Relaxed structures from a DFT study of Ce in place of Hf at the head-to-tail 90° domain wall on (011) in polar orthorhombic (Pca21) HfO2

They can include metastable forms and reference structures, such as a clean host or a free molecule. Learned potentials proposed many of the starting structures, and made any amorphous part.

The defect with the wall at one place (CeHf87O176), relaxed in r2SCAN+rVV10:
264
Lattice="7.1141 5.2312 0 0 10.4624 0 3.5564 -0.0795 39.3342" pbc="T T T"
O 1.45 3.365 0.307
O 1.45 8.596 0.307
O 4.873 3.719 0.776
O 1.607 6.05 0.821
O 4.872 8.951 0.776
O 1.607 11.281 0.821
Hf 6.689 7.947 0.868
Hf 6.689 13.178 0.867
Hf 3.172 2.461 0.964
O 5.043 6.356 1.009
Hf 3.172 7.692 0.963
O 5.045 11.588 1.01
O 6.789 9.68 2.134
O 6.789 14.911 2.134
O 2.958 4.053 2.506
O 2.958 9.284 2.506
Hf 4.841 5.033 2.626
O 7.163 7.092 2.622
Hf 4.841 10.264 2.626
O 7.163 12.324 2.622
Hf 1.335 5.391 2.777
O 3.197 6.65 2.775
Hf 1.335 10.622 2.777
O 3.197 11.881 2.775
O 4.96 8.533 3.872
O 4.96 13.765 3.872
O 1.152 3.798 4.344
O 1.152 9.03 4.344
Hf 3.003 2.767 4.414
O 5.435 5.914 4.355
Hf 3.003 7.998 4.414
O 5.435 11.145 4.355
O 1.424 1.2 4.623
O 1.424 6.431 4.623
Hf 6.656 7.668 4.563
Hf 6.656 12.899 4.563
O 3.178 4.511 5.63
O 3.179 9.742 5.63
O 3.668 7.136 6.122
O 6.461 9.237 6.127
O 3.668 12.367 6.122
O 6.461 14.468 6.127
Hf 1.204 5.045 6.2
Hf 1.204 10.277 6.2
Hf 4.867 5.382 6.326
Hf 4.867 10.613 6.326
O 6.734 6.611 6.407
O 6.734 11.842 6.406
O 1.383 3.301 7.418
O 1.383 8.533 7.418
O 4.673 3.813 7.897
O 1.888 5.908 7.9
O 4.673 9.045 7.897
O 1.888 11.139 7.9
Hf 6.518 7.994 7.984
Hf 6.518 13.225 7.983
Hf 3.079 2.439 8.105
Hf 3.079 7.671 8.105
O 4.94 6.435 8.184
O 4.94 11.666 8.184
O 6.706 4.487 9.243
O 6.706 9.718 9.243
O 2.896 4.005 9.676
O 7.205 7.114 9.674
O 2.896 9.236 9.676
O 7.205 12.345 9.674
Hf 4.723 5.058 9.762
Hf 4.723 10.29 9.762
Hf 1.302 5.364 9.886
Hf 1.302 10.596 9.886
O 3.13 6.624 9.955
O 3.13 11.855 9.955
O 4.894 3.335 11.018
O 4.894 8.566 11.018
O 1.192 3.771 11.46
O 5.316 5.975 11.452
O 1.192 9.002 11.46
O 5.316 11.206 11.452
Hf 2.968 2.713 11.571
Hf 6.626 7.711 11.64
Hf 2.968 7.944 11.571
Hf 6.626 12.942 11.64
O 1.358 1.149 11.745
O 1.358 6.38 11.745
O 3.16 4.37 13.034
O 3.161 9.601 13.033
O 6.494 4.096 13.089
O 6.494 9.327 13.089
O 3.515 1.78 13.295
O 3.514 7.011 13.294
O 6.592 6.711 13.443
Hf 8.269 10.279 13.353
O 6.592 11.942 13.443
Hf 8.269 15.51 13.353
Hf 4.889 5.357 13.453
Hf 4.889 10.589 13.454
O 1.368 3.329 14.616
O 1.368 8.56 14.616
O 5.061 3.69 15.084
O 8.316 6.013 15.132
O 5.061 8.921 15.084
O 8.316 11.244 15.132
Hf 3.244 2.686 15.175
Hf 3.244 7.917 15.176
O 4.886 6.326 15.319
Hf 6.76 7.658 15.274
O 4.887 11.557 15.32
Hf 6.76 12.889 15.274
O 3.14 4.42 16.44
O 3.14 9.651 16.441
O 6.971 4.018 16.817
O 6.971 9.249 16.818
O 2.759 1.832 16.928
Hf 5.089 5 16.934
O 2.758 7.064 16.929
Hf 5.088 10.231 16.936
Hf 8.592 5.359 17.087
O 6.728 6.615 17.086
Hf 8.593 10.59 17.087
O 6.729 11.847 17.087
O 4.963 3.267 18.175
O 4.963 8.497 18.176
O 4.482 5.88 18.662
Hf 6.92 7.967 18.723
O 8.774 8.999 18.653
O 4.484 11.11 18.662
Hf 6.92 13.199 18.723
O 8.772 14.232 18.653
Hf 3.268 2.401 18.869
O 8.497 6.401 18.932
Hf 3.264 7.636 18.871
O 8.498 11.631 18.933
O 6.737 4.486 19.929
O 6.74 9.714 19.93
O 3.466 3.965 20.434
O 6.244 7.107 20.431
O 3.463 9.201 20.432
O 6.242 12.338 20.428
Hf 8.714 5.012 20.511
Hf 8.718 10.238 20.507
Hf 5.048 5.354 20.627
Hf 5.052 10.58 20.635
O 3.18 1.341 20.712
O 3.181 6.575 20.715
O 8.524 8.481 21.702
O 8.522 13.72 21.689
O 5.258 3.781 22.214
O 8.014 5.868 22.217
O 5.257 9.02 22.212
O 8.009 11.092 22.205
Hf 3.392 2.728 22.285
Hf 3.392 7.975 22.286
Hf 6.832 7.629 22.415
Hf 6.843 12.85 22.408
O 4.97 6.409 22.491
O 4.972 11.638 22.49
O 3.2 4.486 23.465
O 3.199 9.736 23.469
O 2.703 1.88 23.996
O 7.05 3.94 23.995
Hf 5.195 4.999 24.03
O 2.63 7.137 23.961
O 7.046 9.192 23.984
Hf 5.184 10.247 24.07
Hf 8.624 5.353 24.204
Hf 8.63 10.584 24.189
O 6.758 6.566 24.285
O 6.744 11.8 24.271
O 4.987 8.502 25.262
O 4.996 3.325 25.37
O 4.383 5.921 25.638
O 8.868 14.265 25.747
Hf 6.987 7.985 25.838
O 8.831 9.031 25.76
O 4.483 11.117 25.777
Hf 7.005 13.172 25.844
Hf 3.285 2.383 25.99
Hf 3.279 7.651 25.961
O 8.561 6.409 26.067
O 8.535 11.638 26.051
O 6.914 4.458 27.013
O 6.767 9.746 27.026
O 3.39 3.882 27.591
O 6.323 7.168 27.565
O 3.521 9.179 27.569
O 6.267 12.36 27.571
Hf 8.807 5.008 27.664
Ce 5.096 5.285 27.695
Hf 8.714 10.243 27.654
O 3.155 6.593 27.838
Hf 5.084 10.587 27.778
O 3.224 1.327 27.86
O 8.522 8.502 28.891
O 8.556 13.725 28.86
O 8.038 5.863 29.35
O 5.292 9.03 29.347
O 5.249 3.707 29.445
Hf 3.428 7.957 29.443
O 8.024 11.089 29.36
Hf 3.392 2.705 29.46
Hf 6.847 7.628 29.588
O 4.998 11.611 29.637
Hf 6.867 12.846 29.575
O 4.973 6.46 29.716
O 3.211 4.483 30.637
O 3.22 9.71 30.63
O 7.059 3.951 31.149
O 9.796 12.337 31.139
Hf 5.196 5.003 31.227
O 9.825 7.087 31.156
O 7.05 9.184 31.161
Hf 5.202 10.24 31.219
Hf 8.636 10.57 31.349
Hf 8.637 5.331 31.351
O 6.796 6.555 31.439
O 6.773 11.797 31.432
O 5.003 8.481 32.424
O 5.006 3.261 32.452
O 4.493 5.862 32.92
O 8.837 9.002 32.92
O 4.501 11.093 32.922
O 8.834 14.238 32.921
Hf 6.988 7.947 33.007
Hf 6.986 13.181 33.007
Hf 3.311 2.393 33.139
Hf 3.308 7.626 33.123
O 8.567 6.389 33.216
O 8.561 11.621 33.21
O 6.796 4.444 34.263
O 6.794 9.672 34.262
O 3.489 3.958 34.705
O 6.289 7.07 34.697
O 3.493 9.187 34.698
O 6.294 12.3 34.698
Hf 8.779 5.012 34.788
Hf 8.776 10.245 34.786
Hf 5.082 5.319 34.908
Hf 5.085 10.549 34.91
O 3.258 1.345 34.984
O 3.254 6.578 34.977
O 8.601 8.518 36.04
O 8.602 13.749 36.04
O 5.192 3.726 36.484
O 8.175 5.927 36.476
O 5.191 8.957 36.484
O 8.177 11.158 36.476
Hf 3.414 2.669 36.598
Hf 3.414 7.897 36.594
Hf 6.869 7.664 36.663
Hf 6.87 12.895 36.664
O 5.022 6.334 36.768
O 5.025 11.567 36.77
O 6.999 4.047 38.116
O 6.999 9.278 38.116
O 10.333 9.557 38.053
O 10.332 14.789 38.052
O 9.974 6.966 38.318
O 9.974 12.198 38.317
Hf 5.225 5.003 38.377
Hf 5.224 10.233 38.377
Hf 8.603 5.31 38.478
O 6.897 6.662 38.468
Hf 8.603 10.541 38.478
O 6.899 11.893 38.469

The defect with the wall at one place (CeHf87O176), relaxed in r2SCAN+rVV10:
264
Lattice="7.1141 5.2312 0 0 10.4624 0 3.5564 -0.0795 39.3342" pbc="T T T"
O 1.425 3.365 0.293
O 1.425 8.596 0.293
O 4.845 3.727 0.761
O 1.593 6.048 0.809
O 4.845 8.958 0.761
O 1.593 11.279 0.81
Hf 6.662 7.954 0.853
Hf 6.662 13.186 0.852
Hf 3.147 2.462 0.953
O 5.021 6.363 0.997
Hf 3.147 7.694 0.952
O 5.02 11.594 0.998
O 6.767 9.688 2.118
O 6.767 14.919 2.117
O 2.936 4.054 2.494
O 2.935 9.285 2.495
Hf 4.818 5.036 2.611
O 7.15 7.101 2.605
Hf 4.818 10.267 2.613
O 7.149 12.331 2.605
Hf 1.315 5.395 2.764
O 3.179 6.651 2.764
Hf 1.314 10.626 2.764
O 3.178 11.883 2.765
O 4.944 8.534 3.853
O 4.944 13.766 3.851
O 1.135 3.806 4.33
O 5.425 5.916 4.338
O 1.132 9.036 4.33
O 5.423 11.146 4.339
Hf 2.986 2.772 4.399
Hf 2.986 8.004 4.399
Hf 6.643 7.672 4.547
Hf 6.639 12.9 4.546
O 1.409 1.205 4.61
O 1.41 6.437 4.609
O 3.17 4.523 5.605
O 3.167 9.751 5.606
O 3.664 7.144 6.107
O 6.444 9.238 6.108
O 3.666 12.375 6.104
O 6.441 14.464 6.11
Hf 1.193 5.048 6.187
Hf 1.189 10.274 6.184
Hf 4.858 5.39 6.303
Hf 4.855 10.617 6.311
O 6.725 6.612 6.391
O 6.726 11.84 6.389
O 1.384 3.293 7.365
O 1.382 8.517 7.378
O 4.649 3.817 7.889
O 1.894 5.904 7.893
O 4.65 9.056 7.888
O 1.897 11.128 7.881
Hf 6.515 8.011 7.962
Hf 6.514 13.227 7.961
Hf 3.064 2.424 8.085
Hf 3.075 7.666 8.091
O 4.936 6.446 8.167
O 4.935 11.675 8.166
O 6.707 4.523 9.141
O 6.707 9.773 9.145
O 7.276 7.174 9.637
O 2.857 3.976 9.671
Hf 4.712 5.035 9.706
O 2.861 9.229 9.659
Hf 4.723 10.283 9.746
O 7.205 12.379 9.672
Hf 1.283 5.389 9.879
Hf 1.277 10.62 9.866
O 3.162 11.837 9.947
O 3.148 6.603 9.961
O 4.92 8.539 10.938
O 4.911 3.361 11.045
O 5.522 5.958 11.314
O 1.039 3.839 11.423
O 1.076 9.068 11.436
Hf 2.902 2.747 11.52
Hf 2.92 8.021 11.514
O 5.424 11.154 11.452
Hf 6.628 7.687 11.637
O 1.371 1.212 11.727
O 1.345 6.445 11.743
Hf 6.622 12.882 11.666
O 2.993 4.494 12.688
O 3.139 9.783 12.702
O 3.641 1.935 13.247
O 3.582 7.205 13.242
O 6.386 9.216 13.245
O 6.516 3.918 13.266
Hf 8.213 10.277 13.339
Hf 8.306 15.511 13.33
Ce 4.81 5.32 13.37
O 6.751 6.63 13.514
Hf 4.822 10.624 13.454
O 6.683 11.825 13.536
O 1.351 3.299 14.536
O 1.384 8.538 14.567
O 1.882 0.663 15.036
O 1.868 5.899 15.026
O 4.615 9.066 15.023
O 4.658 3.743 15.122
Hf 6.479 7.994 15.119
Hf 6.515 13.204 15.137
Hf 3.039 2.42 15.251
Hf 3.06 7.664 15.264
O 4.909 11.646 15.313
O 4.933 6.496 15.392
O 6.696 4.519 16.312
O 6.686 9.745 16.306
O 2.847 3.987 16.826
O 7.225 7.142 16.815
O 2.857 9.22 16.837
O 7.195 12.355 16.832
Hf 4.71 5.04 16.904
Hf 4.704 10.276 16.895
Hf 8.384 5.375 17.025
Hf 8.384 10.598 17.027
O 3.133 1.371 17.108
O 3.11 6.591 17.115
O 4.901 3.297 18.128
O 4.903 8.517 18.1
O 5.413 5.899 18.597
O 8.187 9.043 18.598
O 5.405 11.129 18.598
O 8.184 14.27 18.597
Hf 2.92 2.754 18.684
Hf 2.918 7.982 18.684
Hf 6.599 7.662 18.8
Hf 6.595 12.891 18.816
O 8.46 6.425 18.886
O 8.453 11.656 18.892
O 3.111 4.48 19.94
O 3.112 9.708 19.939
O 3.613 1.874 20.375
O 6.418 3.994 20.382
O 3.617 7.106 20.373
O 6.414 9.224 20.374
Hf 8.245 5.05 20.463
Hf 8.242 10.28 20.465
Hf 4.824 5.355 20.585
Hf 4.822 10.586 20.587
O 6.653 6.614 20.654
O 6.649 11.843 20.661
O 8.419 8.555 21.718
O 8.42 13.785 21.718
O 4.715 3.762 22.162
O 8.844 5.963 22.153
O 4.716 8.993 22.162
O 8.845 11.195 22.154
Hf 3.037 2.469 22.342
Hf 3.038 7.701 22.341
Hf 6.493 7.933 22.271
Hf 6.493 13.167 22.276
O 4.885 6.37 22.445
O 4.882 11.603 22.447
O 6.689 4.362 23.731
O 6.689 9.594 23.73
O 2.908 4.084 23.794
O 2.909 9.315 23.794
O 7.047 7.002 23.994
O 7.047 12.233 23.996
O 3.008 1.468 24.146
Hf 4.683 5.039 24.055
O 3.01 6.699 24.145
Hf 4.684 10.27 24.055
Hf 8.418 5.347 24.156
Hf 8.418 10.578 24.155
O 4.9 3.321 25.319
O 4.901 8.553 25.319
O 4.743 6.006 25.833
O 8.592 8.907 25.788
O 4.742 11.238 25.833
O 8.592 14.138 25.788
Hf 6.775 7.903 25.879
Hf 6.775 13.135 25.88
Hf 3.178 2.418 25.976
O 8.42 6.313 26.021
Hf 3.179 7.649 25.976
O 8.422 11.544 26.021
O 6.675 4.405 27.147
O 6.675 9.636 27.147
O 3.393 4.01 27.519
O 3.393 9.241 27.519
Hf 8.624 4.99 27.639
O 6.302 7.049 27.634
Hf 8.623 10.221 27.639
O 6.303 12.28 27.634
O 3.153 1.376 27.788
Hf 5.015 5.348 27.79
O 3.154 6.608 27.787
Hf 5.015 10.579 27.789
O 8.504 8.491 28.885
O 8.504 13.722 28.885
Hf 3.346 2.724 29.427
O 5.198 3.755 29.356
O 8.03 5.871 29.368
Hf 3.346 7.955 29.427
O 5.198 8.986 29.356
O 8.031 11.102 29.368
O 4.927 6.388 29.636
Hf 6.808 7.624 29.576
O 4.927 11.619 29.635
Hf 6.808 12.855 29.576
O 3.172 4.467 30.643
O 3.172 9.698 30.643
O 7.003 3.962 31.139
O 9.797 7.092 31.134
O 7.003 9.194 31.139
O 9.797 12.323 31.134
Hf 5.146 5.002 31.213
Hf 5.146 10.233 31.213
Hf 8.597 5.338 31.338
Hf 8.597 10.569 31.338
O 6.73 6.567 31.419
O 6.73 11.798 31.419
O 4.967 3.258 32.431
O 4.967 8.489 32.431
O 4.463 5.865 32.912
O 8.791 9.001 32.91
O 4.463 11.096 32.912
O 8.791 14.232 32.91
Hf 6.945 7.95 32.996
Hf 6.946 13.182 32.996
Hf 3.271 2.396 33.118
Hf 3.271 7.627 33.118
O 8.524 6.391 33.196
O 8.524 11.622 33.196
O 6.758 4.443 34.256
O 6.758 9.674 34.256
O 3.454 3.961 34.688
O 6.259 7.07 34.687
O 3.454 9.192 34.688
O 6.26 12.301 34.687
Hf 8.741 5.015 34.774
Hf 8.741 10.246 34.774
Hf 5.047 5.321 34.898
Hf 5.047 10.552 34.898
O 3.22 1.349 34.968
O 3.22 6.58 34.968
O 8.57 8.523 36.031
O 8.57 13.754 36.031
O 5.157 3.727 36.472
O 8.149 5.932 36.464
O 5.157 8.958 36.472
O 8.149 11.164 36.464
Hf 3.381 2.669 36.584
Hf 3.381 7.9 36.584
Hf 6.837 7.668 36.651
Hf 6.837 12.899 36.651
O 4.992 6.337 36.757
O 4.992 11.568 36.757
O 10.303 9.558 38.045
O 10.303 14.789 38.046
O 6.969 4.054 38.1
O 6.969 9.285 38.1
O 9.95 6.967 38.307
O 9.949 12.199 38.307
Hf 5.195 5.005 38.365
Hf 5.195 10.236 38.365
Hf 8.574 5.315 38.465
O 6.873 6.669 38.455
Hf 8.574 10.546 38.466
O 6.872 11.9 38.455

The defect with the wall at one place (CeHf87O176), relaxed in r2SCAN+rVV10:
264
Lattice="7.1141 5.2312 0 0 10.4624 0 3.5564 -0.0795 39.3342" pbc="T T T"
O 1.451 3.368 0.296
O 1.451 8.599 0.296
O 4.874 3.722 0.765
O 1.606 6.054 0.81
O 4.874 8.953 0.765
O 1.606 11.285 0.81
Hf 6.69 7.949 0.856
Hf 6.69 13.18 0.856
Hf 3.173 2.465 0.952
O 5.045 6.359 0.998
Hf 3.173 7.696 0.952
O 5.045 11.59 0.998
O 6.79 9.683 2.123
O 6.79 14.914 2.123
O 2.958 4.057 2.495
O 2.958 9.288 2.495
Hf 4.842 5.036 2.615
O 7.162 7.095 2.611
Hf 4.842 10.267 2.615
O 7.163 12.326 2.611
Hf 1.335 5.395 2.766
O 3.197 6.654 2.763
Hf 1.335 10.626 2.766
O 3.197 11.885 2.763
O 4.961 8.537 3.861
O 4.961 13.768 3.861
O 1.152 3.801 4.332
O 5.435 5.917 4.344
O 1.152 9.033 4.332
O 5.435 11.149 4.344
Hf 3.004 2.77 4.402
Hf 3.004 8.002 4.402
O 1.424 1.204 4.612
O 1.424 6.435 4.612
Hf 6.656 7.671 4.552
Hf 6.656 12.902 4.552
O 3.179 4.514 5.619
O 3.179 9.745 5.619
O 3.668 7.139 6.11
O 6.462 9.24 6.115
O 3.668 12.37 6.11
O 6.462 14.472 6.116
Hf 1.204 5.049 6.189
Hf 1.204 10.28 6.188
Hf 4.867 5.385 6.314
Hf 4.867 10.616 6.314
O 6.734 6.614 6.395
O 6.734 11.845 6.395
O 1.383 3.305 7.407
O 1.383 8.537 7.408
O 4.674 3.816 7.886
O 1.887 5.912 7.888
O 4.675 9.048 7.886
O 1.888 11.143 7.887
Hf 6.519 7.997 7.972
Hf 6.519 13.228 7.973
Hf 3.079 2.443 8.094
Hf 3.079 7.675 8.093
O 4.94 6.437 8.173
O 4.94 11.668 8.172
O 6.706 4.487 9.238
O 6.705 9.718 9.239
O 2.897 4.008 9.663
O 7.206 7.115 9.662
O 2.898 9.24 9.661
O 7.203 12.345 9.663
Hf 4.723 5.062 9.752
Hf 4.723 10.294 9.75
Hf 1.304 5.366 9.875
O 3.128 6.628 9.942
Hf 1.304 10.597 9.873
O 3.129 11.859 9.942
O 4.893 3.34 11.009
O 4.894 8.573 11.008
O 5.305 5.987 11.439
O 1.204 8.998 11.448
O 5.305 11.218 11.443
O 1.202 3.77 11.453
Hf 2.973 2.711 11.562
Hf 6.629 7.72 11.625
Hf 2.976 7.94 11.561
Hf 6.63 12.949 11.627
O 1.358 1.146 11.732
O 1.357 6.377 11.734
O 3.169 4.362 13.043
O 3.169 9.592 13.037
O 6.499 4.112 13.055
O 6.494 9.346 13.063
O 3.502 1.772 13.289
O 3.505 7.002 13.287
Hf 8.273 10.281 13.346
Hf 8.275 15.507 13.338
Hf 4.897 5.364 13.445
O 6.587 6.728 13.424
Hf 4.892 10.601 13.439
O 6.59 11.958 13.434
O 1.368 3.32 14.591
O 1.368 8.548 14.599
O 5.085 3.704 15.072
O 8.263 5.982 15.126
O 5.079 8.921 15.08
O 8.299 11.232 15.134
Hf 3.256 2.718 15.156
Hf 3.249 7.92 15.16
O 4.895 6.335 15.309
Hf 6.778 7.638 15.271
O 4.892 11.572 15.314
Hf 6.769 12.885 15.279
O 3.154 4.449 16.412
O 3.149 9.658 16.41
O 6.983 4.014 16.813
O 6.988 9.223 16.821
O 2.686 1.881 16.886
Hf 5.1 5.011 16.935
O 2.772 7.076 16.924
Hf 5.109 10.214 16.888
Hf 8.608 5.361 17.082
O 6.71 6.607 17.092
Hf 8.604 10.593 17.095
O 6.738 11.834 17.096
O 4.971 3.285 18.169
O 4.977 8.571 18.285
O 4.403 11.169 18.525
O 1.703 3.782 18.627
O 8.781 14.244 18.639
O 4.491 5.895 18.669
Hf 6.959 7.944 18.719
Hf 6.94 13.219 18.709
Hf 3.259 2.427 18.85
O 8.494 6.404 18.927
Hf 3.264 7.62 18.886
O 8.525 11.636 18.943
O 6.741 4.508 19.917
O 6.888 9.682 19.903
O 3.489 3.957 20.45
O 6.311 12.398 20.443
Hf 8.678 5.011 20.536
O 6.253 7.127 20.454
O 3.353 9.122 20.475
Hf 8.774 10.239 20.548
Ce 5.071 10.514 20.572
O 3.125 1.366 20.714
Hf 5.06 5.357 20.661
O 3.195 6.56 20.742
O 8.53 8.495 21.747
O 8.496 13.735 21.781
O 5.264 3.797 22.229
O 8 5.859 22.245
O 8.011 11.094 22.234
Hf 3.4 2.727 22.325
Hf 3.363 7.94 22.345
O 5.222 8.938 22.326
O 4.971 6.38 22.519
Hf 6.841 7.615 22.458
Hf 6.82 12.858 22.469
O 4.945 11.689 22.595
O 3.194 4.482 23.51
O 3.184 9.718 23.52
O 2.652 1.878 24.022
O 7.027 3.951 24.041
O 2.681 7.09 24.039
O 7.037 9.18 24.031
Hf 5.176 5.006 24.101
Hf 5.171 10.233 24.109
Hf 8.608 5.341 24.232
Hf 8.609 10.564 24.234
O 6.745 6.566 24.315
O 6.767 11.786 24.32
O 4.971 3.241 25.291
O 4.974 8.483 25.319
O 4.465 5.859 25.805
O 8.82 9.013 25.808
O 4.458 11.091 25.804
O 8.821 14.24 25.808
Hf 6.961 7.958 25.887
Hf 6.963 13.185 25.887
Hf 3.279 2.386 26.003
Hf 3.283 7.616 26.019
O 8.531 6.393 26.093
O 8.537 11.624 26.098
O 6.76 4.479 27.076
O 6.761 9.714 27.078
O 3.491 3.946 27.584
O 6.251 7.096 27.584
O 3.488 9.179 27.591
O 6.247 12.329 27.582
Hf 8.747 5.002 27.663
Hf 8.749 10.233 27.665
Hf 5.068 5.339 27.785
Hf 5.066 10.571 27.784
O 3.204 1.332 27.867
O 3.208 6.562 27.874
O 8.544 8.476 28.853
O 8.544 13.707 28.854
Hf 3.419 2.723 29.438
O 5.275 3.777 29.363
O 8.035 5.859 29.361
Hf 3.42 7.955 29.443
O 5.276 9.009 29.363
O 8.035 11.091 29.361
O 4.992 6.394 29.647
Hf 6.853 7.618 29.564
O 4.99 11.625 29.645
Hf 6.852 12.849 29.563
O 3.216 4.479 30.63
O 3.216 9.709 30.633
O 7.057 3.951 31.142
O 9.824 7.096 31.137
O 7.057 9.182 31.143
O 9.824 12.327 31.138
Hf 5.203 5.005 31.216
Hf 5.203 10.236 31.216
Hf 8.639 5.339 31.341
Hf 8.639 10.57 31.34
O 6.777 6.564 31.424
O 6.777 11.796 31.424
O 5.006 3.254 32.421
O 5.006 8.485 32.42
O 4.498 5.863 32.913
O 8.836 9.005 32.913
O 4.499 11.094 32.913
O 8.835 14.237 32.913
Hf 6.989 7.95 32.996
Hf 6.989 13.181 32.996
Hf 3.311 2.395 33.119
Hf 3.311 7.626 33.12
O 8.563 6.393 33.201
O 8.563 11.624 33.201
O 6.794 4.446 34.249
O 6.794 9.677 34.249
O 3.493 3.959 34.69
O 6.291 7.074 34.687
O 3.493 9.19 34.691
O 6.291 12.305 34.687
Hf 8.778 5.014 34.776
Hf 8.778 10.246 34.776
Hf 5.085 5.322 34.899
Hf 5.085 10.553 34.9
O 3.255 1.347 34.97
O 3.255 6.578 34.971
O 8.602 8.521 36.029
O 8.602 13.752 36.029
O 5.193 3.73 36.474
O 8.174 5.929 36.465
O 5.193 8.961 36.474
O 8.174 11.16 36.465
Hf 3.415 2.671 36.584
Hf 3.415 7.902 36.585
Hf 6.87 7.667 36.653
Hf 6.87 12.898 36.653
O 5.023 6.339 36.759
O 5.023 11.57 36.759
O 10.333 9.561 38.041
O 10.333 14.792 38.042
O 7 4.049 38.107
O 7 9.28 38.107
O 9.973 6.97 38.306
O 9.973 12.201 38.306
Hf 5.225 5.006 38.366
Hf 5.225 10.237 38.366
Hf 8.604 5.313 38.467
O 6.898 6.664 38.458
Hf 8.604 10.544 38.467
O 6.898 11.895 38.458
